Relaxed structures: amorphous SiO2/HfO2 with an oxide layer of 50% Dy and 50% Te

Each slab has the added oxide between SiO2 below and HfO2 above. Learned potentials melted, quenched and relaxed it. DFT then relaxed only its middle, for up to 12 steps.

A slab (Dy4Hf24O110Si24Te4), relaxed in r2SCAN:
166
Lattice="10.5 0 0 0 10.5 0 0 0 30" pbc="T T F"
O 3.696 0.195 5.446
O 1.957 2.213 5.483
O 0.95 10.071 5.532
O 6.264 9.827 5.646
O 7.103 7.134 5.819
O 8.821 9.131 5.829
Si 2.177 0.62 5.906
O 6.562 4.452 5.914
O 9.173 5.46 5.91
O 1.336 4.87 6
O 0.394 7.495 6.161
Si 5.102 0.3 6.302
Si 2.313 3.588 6.35
O 3.919 3.954 6.258
Si 7.304 8.705 6.274
Si 10.387 9.056 6.317
O 5.554 1.892 6.422
Si 7.601 5.665 6.356
Si 0.138 5.901 6.51
Si 5.445 3.518 6.716
O 2.238 0.575 7.514
O 4.855 10.169 7.786
O 2.057 3.175 7.897
O 6.982 8.707 7.887
O 10.259 9.547 7.859
O 7.612 5.646 7.979
O 0.058 5.784 8.125
O 5.776 3.847 8.306
Si 1.889 1.726 8.582
O 4.657 7.613 8.692
Si 5.565 8.991 8.652
O 0.335 1.472 8.978
O 2.093 7.042 8.972
Si 6.919 4.729 9.11
Si 10.296 10.442 9.188
Si 0.944 5.993 9.437
Si 3.538 7.061 9.726
O 2.935 1.497 9.771
O 8.012 3.779 9.877
O 8.863 0.181 9.95
O 1.504 4.617 10.141
O 3.757 5.472 10.051
O 5.777 9.517 10.167
O 6.296 5.639 10.287
O 0.81 9.749 10.274
O 0.065 6.672 10.643
O 3.488 7.886 11.09
Si 2.848 4.732 11.201
Si 3.185 1.62 11.344
Si 8.636 0.607 11.503
Si 8.365 3.726 11.465
O 4.561 0.826 11.731
O 3.174 3.198 11.703
Si 5.677 10.127 11.651
Si 0.926 10.084 11.846
O 8.677 2.189 11.902
O 9.694 4.534 11.879
Si 6.012 5.464 11.881
O 7.181 0.144 12.013
O 1.922 0.909 12.129
Si 0.105 5.888 12.066
O 7.02 4.199 12.296
O 4.452 5.351 12.363
O 1.818 5.57 12.363
O 9.9 10.493 12.357
O 6.734 6.758 12.573
O 5.375 9.033 12.838
O 1.57 9.06 12.882
Dy 3.14 7.354 13.108
O 10.077 6.72 13.296
Si 6.202 7.845 13.656
O 5 7.126 14.476
O 7.482 8.352 14.506
Dy 1.984 0.01 14.641
O 0.639 1.94 14.707
O 9.784 4.182 14.806
O 4.032 0.482 14.973
Dy 8.855 2.083 15.066
Te 1.125 3.803 15.059
Dy 9.087 6.385 15.166
O 2.393 8.234 15.162
O 6.944 0.801 15.485
Te 5.269 5.064 15.511
O 7.02 5.65 15.687
O 0.817 6.012 15.804
O 3.45 5.762 16.086
O 9.472 0.223 16.241
Hf 7.739 9.48 16.208
Te 5.113 0.643 16.471
O 5.675 9.263 16.539
Te 2.148 7.083 16.628
O 1.622 0.1 16.705
O 8.932 7.978 16.734
O 8.773 2.966 16.892
O 1.423 3.452 16.882
O 5.331 4.068 17.147
Si 0.193 0.203 17.34
O 4.2 10.276 18.221
O 7.449 9.669 18.333
O 0.141 1.479 18.454
O 3.997 7.297 18.488
O 10.431 9.56 18.453
O 10.476 6.813 18.57
O 7.028 1.739 18.702
O 7.058 7.189 18.686
Hf 5.456 8.627 18.677
O 3.632 2.322 18.786
Hf 8.815 2.875 18.788
Hf 1.719 3.079 18.832
Hf 8.97 8.117 18.849
Hf 5.537 3.174 18.972
O 7.464 4.238 19.318
O 2.248 4.895 19.444
O 10.391 3.965 19.492
Hf 3.678 0.611 20.079
O 5.117 4.796 20.052
Hf 0.363 5.824 20.149
Hf 3.63 6.233 20.129
Hf 7.277 0.357 20.201
Hf 6.94 5.926 20.215
O 2.048 9.961 20.229
Hf 0.253 0.232 20.272
O 5.478 9.848 20.299
O 8.937 9.588 20.454
O 8.925 1.713 20.592
O 1.769 1.941 20.592
O 8.888 6.769 20.585
O 5.397 1.915 20.675
O 1.88 7.077 20.727
O 5.396 7.253 20.685
O 0.142 0.677 22.31
O 3.639 0.678 22.309
O 7.144 0.678 22.309
O 0.144 5.927 22.308
O 3.646 5.929 22.309
O 7.148 5.928 22.306
O 0.147 3.206 22.508
O 3.647 3.205 22.509
O 7.149 3.206 22.506
O 0.146 8.455 22.504
O 3.646 8.457 22.504
O 7.145 8.456 22.501
Hf 1.895 2.094 22.795
Hf 5.399 2.095 22.794
Hf 8.896 2.093 22.796
Hf 1.896 7.345 22.791
Hf 5.395 7.344 22.789
Hf 8.896 7.344 22.788
Hf 0.146 4.679 23.896
Hf 3.647 4.679 23.896
Hf 7.149 4.683 23.894
Hf 0.144 9.93 23.894
Hf 3.645 9.931 23.894
Hf 7.144 9.928 23.893
O 1.893 0.725 24.268
O 5.393 0.726 24.266
O 8.894 0.726 24.27
O 1.896 3.533 24.323
O 5.4 3.536 24.32
O 8.897 3.537 24.32
O 1.897 5.975 24.264
O 5.399 5.976 24.263
O 8.896 5.979 24.267
O 1.895 8.784 24.316
O 5.396 8.784 24.317
O 8.893 8.785 24.313

A slab (Dy4Hf24O110Si24Te4), relaxed in r2SCAN:
166
Lattice="10.5 0 0 0 10.5 0 0 0 30" pbc="T T F"
O 6.327 1.685 5.439
O 8.274 3.358 5.357
O 5.627 4.313 5.673
O 10.084 5.055 5.766
O 4.597 10.316 5.799
O 1.891 0.118 5.897
Si 6.782 3.162 5.929
O 0.167 2.249 6.072
Si 9.652 3.538 6.213
O 1.067 7.062 6.219
O 9.02 7.674 6.239
O 9.786 10.264 6.198
O 7.184 9.766 6.301
Si 5.993 0.391 6.367
O 3.271 8.268 6.438
O 3.303 5.57 6.514
Si 3.222 9.884 6.519
Si 0.534 0.724 6.601
Si 10.114 6.482 6.577
Si 8.67 9.215 6.729
Si 4.653 4.762 6.938
Si 2.508 6.942 6.931
O 6.888 3.154 7.557
O 4.352 3.371 7.775
O 9.363 3.619 7.796
O 5.704 0.952 7.89
O 5.41 5.811 7.904
O 3.261 10.345 8.071
O 0.81 0.624 8.23
O 9.987 6.098 8.169
Si 5.638 2.513 8.363
O 8.748 9.251 8.351
O 2.224 7.022 8.523
Si 9.175 4.836 8.835
O 6.569 7.898 8.849
Si 2.168 0.381 9.12
O 7.698 5.417 9.099
Si 6.348 6.304 9.104
Si 7.69 8.935 9.543
O 5.865 2.345 9.947
Si 1.955 7.907 9.882
O 1.792 9.524 9.924
O 2.644 1.542 10.132
O 8.437 1.974 10.215
O 9.826 4.214 10.197
O 6.984 10.288 10.163
O 5.603 5.789 10.462
Si 6.994 1.352 10.634
O 0.599 7.41 10.592
O 3.339 7.665 10.704
O 8.514 8.191 10.703
Si 9.562 2.822 10.973
O 0.332 1.868 11.197
Si 1.909 1.942 11.54
Si 9.8 7.651 11.56
O 2.172 3.477 11.957
Si 5.487 5.469 12.038
O 6.825 1.635 12.222
O 9.45 6.275 12.259
Si 3.533 7.438 12.28
O 9.129 3.234 12.535
O 6.883 4.731 12.466
O 4.392 4.411 12.637
O 2.519 6.193 12.597
O 5.044 6.927 12.64
O 2.304 0.848 12.676
O 10.133 8.779 12.706
Si 2.799 4.616 12.975
O 3.212 8.819 13.047
Te 7.417 3.181 13.44
Si 2.596 10.149 13.729
Dy 10.306 5.19 13.817
O 1.912 4.479 14.31
Si 10.424 8.644 14.311
O 0.475 7.128 14.598
O 1.261 9.651 14.57
O 8.357 4.506 14.678
O 3.462 0.134 14.994
O 9.307 9.323 15.242
O 4.097 5.697 15.301
O 5.184 2.842 15.458
Te 5.276 1.001 16.014
O 9.129 2.342 16.179
Dy 1.922 6.165 16.245
O 10.482 4.87 16.267
Te 5.104 4.669 16.414
Te 8.832 4.111 16.691
Dy 2.103 9.717 16.798
Dy 9.022 0.218 16.874
O 3.398 7.812 16.971
O 0.636 7.978 17.059
O 3.904 1.099 17.291
O 6.738 1.198 17.335
O 3.593 4.173 17.391
O 0.549 0.657 17.611
O 1.921 6.252 18.646
O 9.341 3.627 18.685
O 5.573 6.254 18.651
O 8.795 8.941 18.688
Hf 3.674 2.557 18.837
O 5.641 3.53 18.791
O 8.944 6.339 18.752
O 5.569 8.764 18.834
O 1.787 3.499 18.864
Hf 0.21 7.502 18.901
Hf 3.769 7.526 18.878
O 2.084 8.871 18.934
O 8.848 1.161 18.987
Hf 0.33 2.055 19.15
Hf 7.244 7.415 19.185
Hf 6.981 2.022 19.332
O 2.371 1.171 19.567
O 5.092 1.197 19.684
Hf 1.945 4.9 20.309
Hf 5.47 4.9 20.322
Hf 9.071 4.853 20.346
O 3.735 6.05 20.429
Hf 5.545 9.938 20.445
Hf 8.96 10.104 20.386
O 0.24 5.999 20.525
Hf 1.847 10.033 20.49
O 7.237 5.964 20.597
O 0.155 0.707 20.669
O 3.759 3.514 20.73
O 0.161 8.693 20.73
O 7.223 0.612 20.761
O 7.31 3.432 20.796
O 7.26 8.618 20.844
O 3.745 8.948 20.828
O 0.188 3.45 20.877
O 1.986 4.603 22.51
O 5.487 4.607 22.511
O 8.978 4.608 22.512
O 1.986 9.852 22.505
O 5.487 9.856 22.506
O 8.977 9.856 22.506
O 1.989 2.077 22.701
O 5.491 2.079 22.706
O 8.988 2.08 22.704
O 1.988 7.326 22.703
O 5.488 7.328 22.707
O 8.987 7.329 22.704
Hf 0.239 3.192 22.992
Hf 3.739 3.192 22.992
Hf 7.238 3.197 22.995
Hf 0.239 8.441 22.988
Hf 3.74 8.441 22.989
Hf 7.238 8.446 22.992
Hf 1.989 0.605 24.088
Hf 5.489 0.606 24.092
Hf 8.987 0.607 24.09
Hf 1.988 5.856 24.092
Hf 5.489 5.857 24.096
Hf 8.987 5.858 24.095
O 0.24 1.752 24.517
O 3.738 1.752 24.518
O 7.24 1.754 24.518
O 0.237 4.562 24.463
O 3.738 4.561 24.465
O 7.236 4.563 24.474
O 0.239 7.004 24.518
O 3.738 7.004 24.52
O 7.24 7.005 24.52
O 0.236 9.811 24.458
O 3.738 9.811 24.46
O 7.237 9.812 24.468

A slab (Dy4Hf24O110Si24Te4), relaxed in r2SCAN:
166
Lattice="10.5 0 0 0 10.5 0 0 0 30" pbc="T T F"
O 10.432 10.447 5.241
O 2.629 0.649 5.342
O 0.204 5.222 5.339
O 7.85 9.579 5.364
O 0.784 2.546 5.519
O 2.8 4.302 5.459
O 8.093 5.905 5.53
O 5.471 4.987 5.571
O 6.049 7.687 5.723
O 9.876 7.841 5.692
O 5.212 10.276 5.738
Si 1.084 0.961 5.823
Si 1.238 4.073 5.92
Si 9.383 9.387 5.934
Si 6.55 6.152 6.037
Si 9.622 6.257 6.04
O 4.524 2.376 6.054
Si 6.425 9.243 6.122
Si 4.026 0.804 6.21
Si 4.257 4.004 6.154
O 1.032 0.646 7.41
O 1.184 4.244 7.532
O 9.28 9.691 7.539
O 6.723 6.075 7.632
O 3.598 0.367 7.744
O 4.113 4.438 7.711
O 9.85 6.064 7.658
O 6.734 9.429 7.724
Si 2.177 0.593 8.533
Si 8.024 10.09 8.488
O 7.815 1.216 8.578
Si 0.467 5.274 8.552
O 5.628 2.714 8.858
Si 4.838 4.078 9.09
Si 6.213 6.427 9.109
O 4.796 7.19 9.051
O 1.567 6.168 9.262
O 2.524 1.986 9.412
Si 6.8 1.938 9.643
O 10.195 4.329 9.666
O 5.981 4.978 9.731
O 1.466 10.293 9.746
O 10.441 8.004 9.941
O 8.28 9.5 9.958
O 3.698 4.167 10.203
O 7.189 7.066 10.226
O 2.688 8.234 10.227
Si 1.353 7.324 10.389
O 6.014 0.879 10.55
Si 4.204 7.725 10.489
O 10.495 1.756 10.646
O 7.619 2.933 10.616
Si 2.84 2.933 10.686
O 5.214 8.957 10.766
Si 0.034 3.361 10.918
Si 9.369 8.741 10.89
Si 0.767 0.394 11.086
O 1.557 3.65 11.38
Si 5.746 10.203 11.596
O 4.2 6.642 11.65
O 10.178 9.886 11.711
Si 7.423 6.789 11.82
O 3.676 2.31 11.925
O 1.187 6.791 11.881
Si 7.933 3.664 12.017
O 8.761 7.736 12.018
O 7.561 5.21 12.066
O 9.554 3.62 12.177
O 1.837 0.561 12.303
O 7.047 10.013 12.528
O 4.519 10.496 12.624
Si 3.31 1.027 12.842
Dy 2.697 5.93 12.997
O 6.489 7.304 13.026
O 7.266 2.859 13.279
Hf 7.054 8.829 14.126
O 1.714 4.363 14.185
O 3.242 1.21 14.425
Te 8.366 1.741 14.47
O 0.091 2.257 14.943
O 2.849 7.031 14.857
O 7.169 0.385 15.177
O 5.465 8.989 15.282
O 8.469 8.19 15.352
Dy 1.489 0.707 15.705
Te 0.744 3.898 15.674
O 8.112 2.89 15.884
Dy 4.952 0.708 15.988
O 5.382 2.91 16.018
O 10.317 9.778 15.966
Te 4.322 4.415 16.065
Hf 4.085 7.799 16.079
Te 10.341 7.918 16.082
O 5.266 6.054 16.222
O 2.213 2.792 16.327
O 3.05 9.65 16.319
Dy 7.976 9.741 17.472
O 9.255 7.507 17.628
O 1.07 8.23 17.745
O 6.265 0.589 17.776
O 9.023 1.142 17.763
O 3.75 1.046 17.936
O 9.031 4.623 17.894
O 1.26 0.853 18.005
Hf 7.941 2.864 18.006
O 3.92 4.278 17.961
O 6.57 4.517 18.029
O 6.665 7.94 18.002
O 1.151 4.2 18.063
O 3.802 7.847 18.121
Hf 7.673 6.177 18.361
Hf 2.57 9.636 18.373
Hf 2.47 2.681 18.457
O 9.229 9.6 19.338
Hf 10.22 0.911 19.414
Hf 5.181 0.942 19.499
Hf 10.341 4.529 19.513
Hf 10.405 7.889 19.481
Hf 5.302 8.122 19.475
O 6.504 2.563 19.579
O 9.209 2.747 19.634
Hf 5.305 4.165 19.59
O 3.986 9.751 19.777
O 3.938 2.666 19.924
O 6.237 6.188 19.931
O 8.981 6.303 19.877
O 1.189 2.552 20.024
O 1.069 6.236 19.971
O 1.215 9.584 19.988
O 6.463 9.762 20.024
O 5.219 7.913 21.512
O 10.417 0.815 21.633
O 0.031 4.433 21.638
O 5.21 4.604 21.604
O 10.462 7.947 21.675
O 2.496 7.951 21.732
O 5.307 0.986 21.789
O 2.573 4.489 21.791
O 2.513 0.833 21.878
Hf 1.673 2.697 22.019
Hf 1.466 6.152 22.038
Hf 6.499 9.646 22.025
O 7.768 4.19 22.081
Hf 1.384 9.648 22.102
Hf 6.709 6.016 22.209
O 7.744 8.042 22.252
O 7.819 0.557 22.677
Hf 3.983 7.924 23.146
Hf 6.62 2.495 23.167
Hf 9.347 4.375 23.265
Hf 4.102 4.625 23.3
Hf 9.405 7.717 23.303
Hf 4.035 0.738 23.399
Hf 9.58 1.038 23.398
O 0.343 2.701 23.545
O 3.259 2.702 23.47
O 0.153 6.127 23.607
O 2.839 6.242 23.636
O 5.331 6.454 23.583
O 5.278 9.461 23.595
O 8.213 6.067 23.726
O 2.728 9.584 23.708
O 10.251 9.612 23.751
O 8.43 2.647 24.107
O 5.791 3.981 24.087
O 5.56 1.428 24.407

A slab (Dy4Hf24O110Si24Te4), relaxed in r2SCAN:
166
Lattice="10.5 0 0 0 10.5 0 0 0 30" pbc="T T F"
O 8.019 7.15 5.371
O 6.321 9.27 5.476
O 5.318 6.712 5.622
O 8.17 0.663 5.826
O 4.869 4.063 5.763
Si 6.573 7.713 5.949
O 5.598 1.404 5.998
O 0.346 6.641 6.018
O 3.066 2.214 6.176
Si 6.651 0.181 6.263
O 2.818 5.676 6.269
O 0.367 1.914 6.414
Si 4.449 5.534 6.363
Si 9.285 6.987 6.409
Si 4.62 2.615 6.496
O 8.524 3.012 6.595
Si 9.27 1.555 6.691
O 1.88 10.378 6.741
Si 1.857 1.486 6.973
Si 1.638 6.504 7.02
O 9.398 8.479 7.061
O 8.886 5.684 7.291
O 2.342 7.92 7.34
O 6.735 7.722 7.568
Si 8.494 4.187 7.708
O 6.513 10.289 7.861
O 9.37 0.597 8.014
O 4.791 5.529 7.958
Si 1.972 9.331 7.974
O 4.869 2.918 8.097
Si 9.541 9.507 8.317
O 7.057 4.287 8.408
O 1.124 5.967 8.486
O 2.27 1.735 8.561
O 9.59 3.572 8.736
Si 6.81 8.898 8.678
Si 5.484 4.293 8.753
O 0.569 9.319 8.811
O 3.149 9.835 8.966
O 8.324 9.047 9.311
Si 3.175 0.856 9.627
O 5.685 8.675 9.821
O 4.626 1.244 10.123
Si 1.455 5.696 10.081
Si 10.011 3.274 10.255
O 5.341 4.444 10.329
O 10.476 1.717 10.45
O 3.013 5.507 10.47
O 0.668 4.361 10.593
O 0.955 7.008 10.893
O 2.381 0.978 11.104
O 8.714 3.494 11.223
Si 4.821 8.423 11.205
O 3.162 8.481 11.249
Si 4.422 5.388 11.297
O 0.701 9.561 11.304
Si 0.803 0.67 11.389
O 5.108 6.851 11.522
Si 1.614 8.267 11.673
Dy 5.004 1.153 12.189
O 5.311 9.534 12.269
Si 8.057 3.312 12.677
O 4.397 4.637 12.693
O 6.779 2.344 12.785
O 0.238 0.91 12.866
O 1.49 8.005 13.294
O 7.574 4.659 13.474
O 9.34 2.96 13.713
O 9.527 8.623 13.766
O 4.108 2.098 14.035
Si 0.037 1.885 14.108
O 10.299 6.073 14.128
Te 7.693 8.611 14.222
O 1.425 2.663 14.266
Dy 5.513 4.01 14.325
Si 0.247 7.607 14.273
Si 2.866 2.534 14.977
Hf 8.945 4.918 15.093
O 3.197 4.154 15.179
O 7.874 7.045 15.277
O 10.208 0.981 15.397
O 7.716 10.037 15.403
O 4.928 5.865 15.744
O 0.571 8.013 15.852
O 7.165 4.787 16.218
O 2.814 1.66 16.332
O 6.809 1.93 16.279
O 9.406 3.26 16.258
O 5.826 8.356 16.422
Hf 8.559 1.176 16.68
O 9.816 5.759 16.732
Te 3.451 5.208 16.753
Te 1.155 10.16 16.9
Hf 6.607 6.588 16.984
Te 5.653 10.077 17.16
O 4.34 3.656 17.406
O 9.842 9.949 17.416
O 1.624 3.809 17.541
Hf 10.281 7.505 17.743
Dy 6.58 3.39 17.889
Hf 10.115 4.124 17.941
O 8.242 7.314 18.133
O 7.323 10.342 18.096
Hf 2.872 2.379 18.333
O 1.491 8.835 18.311
O 5.472 5.721 18.439
O 1.404 0.85 18.493
O 8.582 2.224 18.46
O 0.771 6.07 18.705
O 4.886 9.26 18.729
O 4.646 1.401 18.75
O 8.365 4.83 19.032
O 0.114 3.509 19.872
O 3.079 3.697 19.875
O 9.909 8.636 19.854
Hf 8.225 9.949 20.036
O 6.197 3.408 20.063
Hf 8.253 6.678 20.119
Hf 4.838 0.07 20.191
Hf 1.009 10.007 20.155
Hf 4.874 4.883 20.267
Hf 1.386 5.019 20.317
O 7.199 8.428 20.361
Dy 8.427 3.122 20.514
O 2.905 0.342 20.709
O 9.976 0.647 20.719
O 6.706 0.71 20.768
O 3.123 6.031 20.818
O 6.547 5.948 20.874
O 10.029 6.01 20.898
O 1.307 4.657 22.426
O 4.803 4.659 22.429
O 8.312 4.661 22.428
O 1.303 9.909 22.421
O 4.812 9.91 22.422
O 8.307 9.911 22.421
O 1.311 1.937 22.609
O 4.806 1.938 22.615
O 8.309 1.937 22.615
O 1.308 7.183 22.619
O 4.808 7.185 22.617
O 8.306 7.186 22.617
Hf 3.057 0.819 22.9
Hf 6.557 0.82 22.903
Hf 10.059 0.818 22.902
Hf 3.057 6.066 22.912
Hf 6.556 6.069 22.908
Hf 10.057 6.067 22.911
Hf 1.31 3.401 24.007
Hf 4.806 3.402 24.01
Hf 8.31 3.402 24.008
Hf 1.307 8.653 24.006
Hf 4.808 8.654 24.006
Hf 8.307 8.657 24.006
O 3.057 2.249 24.435
O 6.557 2.255 24.431
O 10.061 2.252 24.428
O 3.053 4.693 24.385
O 6.558 4.696 24.38
O 10.062 4.695 24.386
O 3.06 7.503 24.437
O 6.556 7.506 24.435
O 10.056 7.505 24.434
O 3.055 9.943 24.368
O 6.559 9.949 24.378
O 10.056 9.947 24.377

A slab (Dy4Hf24O110Si24Te4), relaxed in r2SCAN:
166
Lattice="10.5 0 0 0 10.5 0 0 0 30" pbc="T T F"
O 5.676 0.878 5.311
O 5.989 3.707 5.444
O 4.788 8.552 5.527
O 7.83 5.786 5.719
O 5.156 6.067 6.074
Si 5.198 10.013 6.13
Si 5.959 2.256 6.194
Si 6.423 5.077 6.22
O -0.001 6.681 6.166
O 2.629 6.923 6.206
Si 4.192 7.309 6.434
O 2.158 2.069 6.588
O 1.403 4.589 6.583
Si 8.938 6.659 6.574
O 8.448 8.192 6.567
O 8.978 0.225 6.802
O 7.445 2.252 6.817
O 3.774 10.405 6.8
Si 1.363 6.176 6.906
O 10.113 2.678 7.109
O 6.44 9.789 7.152
O 4.737 2.256 7.294
Si 1.163 3.161 7.27
Si 3.377 1.341 7.384
Si 8.837 1.728 7.414
Si 8.029 9.513 7.36
O 6.666 4.734 7.814
O 4.245 7.67 8.031
O 8.926 6.031 8.084
O 1.363 6.406 8.534
O 6.693 7.176 8.655
O 1.645 3.34 8.825
Si 7.486 5.762 8.768
O 2.813 1.052 8.881
O 8.643 1.626 9.022
O 8.263 9.516 8.97
Si 5.213 7.354 9.272
O 5.035 5.721 9.697
Si 2.585 2.45 9.798
Si 8.644 0.296 9.907
O 0.274 8.276 9.933
Si 0.855 6.783 10.02
O 7.902 5.014 10.131
O 3.79 3.458 10.267
O 10.159 0.201 10.461
O 4.642 8.067 10.615
O 10.26 5.848 10.793
Si 4.67 4.684 10.905
O 2.158 6.949 10.975
O 1.8 2.049 11.133
Si 0.124 9.325 11.146
O 7.678 0.259 11.198
O 9.97 3.334 11.236
Si 9.118 4.731 11.18
Si 3.592 7.278 11.63
O 5.862 3.943 11.703
O 1.489 9.62 11.935
O 4.101 5.777 12.016
Si 0.823 2.943 12.059
O 9.353 8.778 12.054
O 1.643 4.313 12.454
Si 8.056 9.791 12.467
O 8.26 4.618 12.574
O 6.851 8.796 12.819
Si 6.774 4.085 13.041
O 3.426 8.226 12.97
O 0.627 2.121 13.43
Si 2.079 9.207 13.4
O 8.68 0.057 13.711
O 6.848 2.59 13.796
Te 1.607 5.474 14.006
O 10.312 5.813 13.977
O 6.188 5.101 14.12
O 0.939 8.452 14.194
O 2.768 10.449 14.197
Dy 9.239 7.757 14.474
Dy 5.524 9.029 14.452
O 4.218 2.491 14.61
Hf 2.245 1.844 14.857
Dy 9.284 1.758 14.881
Si 5.748 2.191 15.035
O 1.682 4.022 15.213
O 5.836 0.608 15.473
O 7.447 8.931 15.492
O 5.207 7.24 15.684
O 0.621 1.467 15.932
O 8.085 6.41 15.996
Hf 6.338 5.509 16.069
O 6.302 3.226 16.231
O 9.202 3.525 16.218
O 10.214 7.693 16.351
O 2.385 7.338 16.556
O 8.207 1.121 16.875
O 2.711 2.202 16.9
Te 1.225 8.771 17.044
Hf 7.109 9.935 17.09
Dy 0.69 3.446 17.251
O 4.9 5.482 17.521
Hf 4.201 7.404 17.527
Hf 8.036 2.978 17.705
Hf 9.058 6.762 17.796
Te 4.019 3.156 17.867
O 5.477 8.927 17.893
O 7.564 5.036 18.157
O 0.017 5.36 18.187
O 8.02 8.576 18.273
O 2.774 9.048 18.379
O 0.19 8.273 18.6
O 2.618 4.133 18.666
O 9.668 3.002 18.88
O 6.636 0.363 19.245
O 4.051 1.666 19.168
O 6.445 2.971 19.269
O 3.726 6.886 19.484
O 6.332 6.906 19.836
O 9.14 6.537 19.941
Hf 6.644 8.782 19.951
Hf 9.973 4.668 20.081
Hf 6.559 5.032 20.147
Te 5.621 1.548 20.281
Hf 2.907 8.597 20.306
Hf 2.844 5.352 20.433
Hf 10.202 8.148 20.552
O 1.513 6.961 20.682
O 4.706 4.434 20.793
O 4.784 9.309 20.815
O 1.233 4.22 20.891
O 8.204 4.214 20.923
O 8.389 9.079 20.909
O 1.22 9.478 20.908
O 3.032 0.315 22.542
O 6.532 0.318 22.543
O 10.024 0.319 22.543
O 3.033 5.564 22.541
O 6.53 5.567 22.541
O 10.024 5.568 22.542
O 3.037 3.039 22.733
O 6.537 3.041 22.739
O 10.036 3.043 22.739
O 3.037 8.289 22.734
O 6.537 8.292 22.739
O 10.035 8.293 22.739
Hf 1.286 4.155 23.025
Hf 4.786 4.156 23.026
Hf 8.285 4.158 23.028
Hf 1.287 9.405 23.026
Hf 4.787 9.406 23.027
Hf 8.285 9.409 23.03
Hf 3.037 1.569 24.125
Hf 6.536 1.571 24.128
Hf 10.035 1.572 24.128
Hf 3.037 6.819 24.124
Hf 6.537 6.819 24.127
Hf 10.035 6.822 24.127
O 1.283 0.276 24.495
O 4.787 0.276 24.498
O 8.281 0.279 24.503
O 1.283 5.526 24.494
O 4.786 5.525 24.497
O 8.281 5.528 24.5
O 1.289 2.717 24.552
O 4.784 2.718 24.553
O 8.287 2.721 24.554
O 1.289 7.967 24.551
O 4.786 7.967 24.553
O 8.288 7.97 24.555
